Relaxed structures: P6/mmm ZrB2(0001) on P63/mmc Ru(0001)

3 cells of ZrB2(0001) on 4 of Ru(0001), with [01-10] along [11-20]; the film is strained by −1.5% and −1.5% in the plane and +1.1% along its normal. The learned potential PET-MAD placed the film on the substrate, for up to three pairs of terminations. DFT then relaxed up to 6 Å on each side of the interface, with the rest of the substrate held and the rest of the film rigid, and the same atoms of each slab alone.

The interface (24 B, 24 Ru and 12 Zr atoms), relaxed in r2SCAN+rVV10:
60
Lattice="5.3983 0 0 -2.6992 4.6751 0 0 0 38.4" pbc="T T F"
Ru 0.001 1.557 6.538
Ru 2.7 1.557 6.538
Ru -1.349 3.895 6.538
Ru 1.35 3.895 6.538
Ru 1.35 0.779 8.59
Ru 4.049 0.779 8.59
Ru 0 3.117 8.59
Ru 2.699 3.117 8.59
Ru -0.001 1.557 10.742
Ru 2.699 1.557 10.742
Ru -1.35 3.895 10.742
Ru 1.349 3.895 10.742
Ru 1.343 0.785 12.877
Ru 4.039 0.785 12.885
Ru -0.009 3.119 12.872
Ru 2.687 3.123 12.875
Ru 0.01 1.546 14.983
Ru 2.702 1.582 14.981
Ru -1.353 3.9 14.984
Ru 1.322 3.894 14.983
Ru 1.465 0.771 17.104
Ru 4.036 0.773 17.102
Ru -0.09 3.026 17.098
Ru 2.657 3.243 17.1
Zr 0.402 0.771 19.528
Zr 3.14 2.301 19.529
Zr 0.447 3.904 19.531
B 2.227 0.768 21.288
B 4.029 0.768 21.297
B -0.468 2.327 21.288
B 1.33 2.325 21.285
B -1.37 3.884 21.281
B 2.23 3.882 21.288
Zr 0.431 0.767 23.08
Zr 3.129 2.327 23.081
Zr 0.429 3.883 23.079
B 2.23 0.767 24.862
B 4.029 0.767 24.862
B -0.47 2.326 24.862
B 1.33 2.326 24.862
B -1.369 3.884 24.862
B 2.23 3.884 24.862
Zr 0.43 0.767 26.656
Zr 3.129 2.326 26.656
Zr 0.43 3.884 26.656
B 2.229 0.766 28.438
B 4.029 0.766 28.438
B -0.47 2.325 28.438
B 1.329 2.325 28.438
B -1.37 3.883 28.438
B 2.229 3.883 28.438
Zr 0.429 0.765 30.238
Zr 3.128 2.324 30.238
Zr 0.429 3.882 30.238
B 2.229 0.766 31.91
B 4.029 0.763 31.907
B -0.47 2.324 31.91
B 1.329 2.321 31.907
B -1.37 3.88 31.907
B 2.229 3.882 31.91

The strained slab of P6/mmm ZrB2(0001) alone (24 B and 12 Zr atoms), relaxed in r2SCAN+rVV10:
36
Lattice="5.3983 0 0 -2.6992 4.6751 0 0 0 25.6" pbc="T T F"
Zr 0.433 0.771 6.64
Zr 3.132 2.329 6.64
Zr 0.433 3.888 6.64
B 2.233 0.77 8.355
B 4.033 0.772 8.355
B -0.467 2.329 8.355
B 1.333 2.33 8.355
B -1.366 3.888 8.355
B 2.233 3.887 8.355
Zr 0.434 0.771 10.146
Zr 3.133 2.33 10.146
Zr 0.434 3.888 10.146
B 2.233 0.771 11.93
B 4.033 0.771 11.93
B -0.466 2.33 11.93
B 1.334 2.33 11.93
B -1.366 3.888 11.93
B 2.233 3.888 11.93
Zr 0.434 0.771 13.724
Zr 3.133 2.33 13.724
Zr 0.434 3.888 13.724
B 2.233 0.77 15.506
B 4.032 0.77 15.506
B -0.466 2.329 15.506
B 1.333 2.329 15.506
B -1.366 3.887 15.506
B 2.233 3.887 15.506
Zr 0.433 0.769 17.306
Zr 3.132 2.328 17.306
Zr 0.433 3.886 17.306
B 2.233 0.77 18.978
B 4.032 0.767 18.975
B -0.466 2.328 18.978
B 1.333 2.325 18.975
B -1.366 3.884 18.975
B 2.233 3.886 18.978

The interface (24 B, 24 Ru and 12 Zr atoms), relaxed in r2SCAN+rVV10:
60
Lattice="5.3983 0 0 -2.6992 4.6751 0 0 0 38.4" pbc="T T F"
Ru 0.001 1.557 6.712
Ru 2.7 1.557 6.712
Ru -1.349 3.895 6.712
Ru 1.35 3.895 6.712
Ru 1.35 0.779 8.764
Ru 4.049 0.779 8.764
Ru 0 3.117 8.764
Ru 2.699 3.117 8.764
Ru -0.001 1.557 10.916
Ru 2.699 1.557 10.916
Ru -1.35 3.895 10.916
Ru 1.349 3.895 10.916
Ru 1.341 0.782 13.039
Ru 4.035 0.782 13.04
Ru -0.011 3.124 13.04
Ru 2.69 3.12 13.064
Ru 0.001 1.555 15.148
Ru 2.7 1.588 15.164
Ru -1.376 3.877 15.163
Ru 1.369 3.882 15.162
Ru 1.32 0.792 17.194
Ru 4.069 0.799 17.194
Ru -0.011 3.085 17.194
Ru 2.7 3.111 17.772
B 0.892 0.004 19.259
B 4.488 0.003 19.257
B 1.788 1.556 19.259
B 3.592 1.556 19.261
B -0.905 3.117 19.26
B 0.888 3.117 19.257
Zr 2.69 0.001 21.023
Zr -0.008 1.558 21.03
Zr 2.691 3.117 21.008
B 1.792 1.56 22.803
B 3.589 1.56 22.802
B -0.909 3.117 22.802
B 0.893 3.117 22.802
B -1.808 4.673 22.803
B 1.792 4.674 22.802
Zr 2.691 0 24.581
Zr -0.008 1.558 24.581
Zr 2.691 3.117 24.581
B 0.892 0 26.375
B 4.49 0 26.375
B 1.791 1.558 26.375
B 3.591 1.558 26.375
B -0.908 3.117 26.375
B 0.892 3.117 26.375
Zr -0.01 1.557 28.149
Zr 2.689 3.115 28.149
Zr -0.01 4.674 28.149
B 1.789 1.555 29.963
B 3.588 1.556 29.962
B -0.91 3.114 29.963
B 0.889 3.114 29.962
B -1.81 4.673 29.962
B 1.789 4.672 29.963
Zr -0.01 1.558 31.684
Zr 2.689 3.116 31.684
Zr -0.01 4.675 31.684

The strained slab of P6/mmm ZrB2(0001) alone (24 B and 12 Zr atoms), relaxed in r2SCAN+rVV10:
36
Lattice="5.3983 0 0 -2.6992 4.6751 0 0 0 25.6" pbc="T T F"
B 0.903 0.011 6.605
B 1.787 1.544 6.605
B 3.601 1.569 6.605
B -0.912 3.102 6.605
B 0.902 3.128 6.605
B 1.787 4.661 6.605
Zr -0.005 1.556 8.268
Zr 2.695 3.115 8.268
Zr -0.005 4.673 8.269
B 1.795 1.557 10.087
B 3.594 1.556 10.087
B -0.905 3.115 10.087
B 0.895 3.115 10.087
B -1.804 4.673 10.087
B 1.795 4.673 10.087
Zr -0.005 1.557 11.876
Zr 2.695 3.115 11.876
Zr -0.005 4.673 11.876
B 1.795 1.557 13.67
B 3.594 1.557 13.67
B -0.904 3.115 13.67
B 0.895 3.115 13.67
B -1.804 4.673 13.67
B 1.795 4.673 13.67
Zr -0.006 1.555 15.444
Zr 2.693 3.114 15.444
Zr -0.006 4.672 15.444
B 1.793 1.553 17.258
B 3.592 1.554 17.257
B -0.906 3.112 17.258
B 0.893 3.112 17.257
B -1.806 4.671 17.257
B 1.793 4.67 17.258
Zr -0.007 1.556 18.979
Zr 2.693 3.114 18.979
Zr -0.007 4.673 18.979
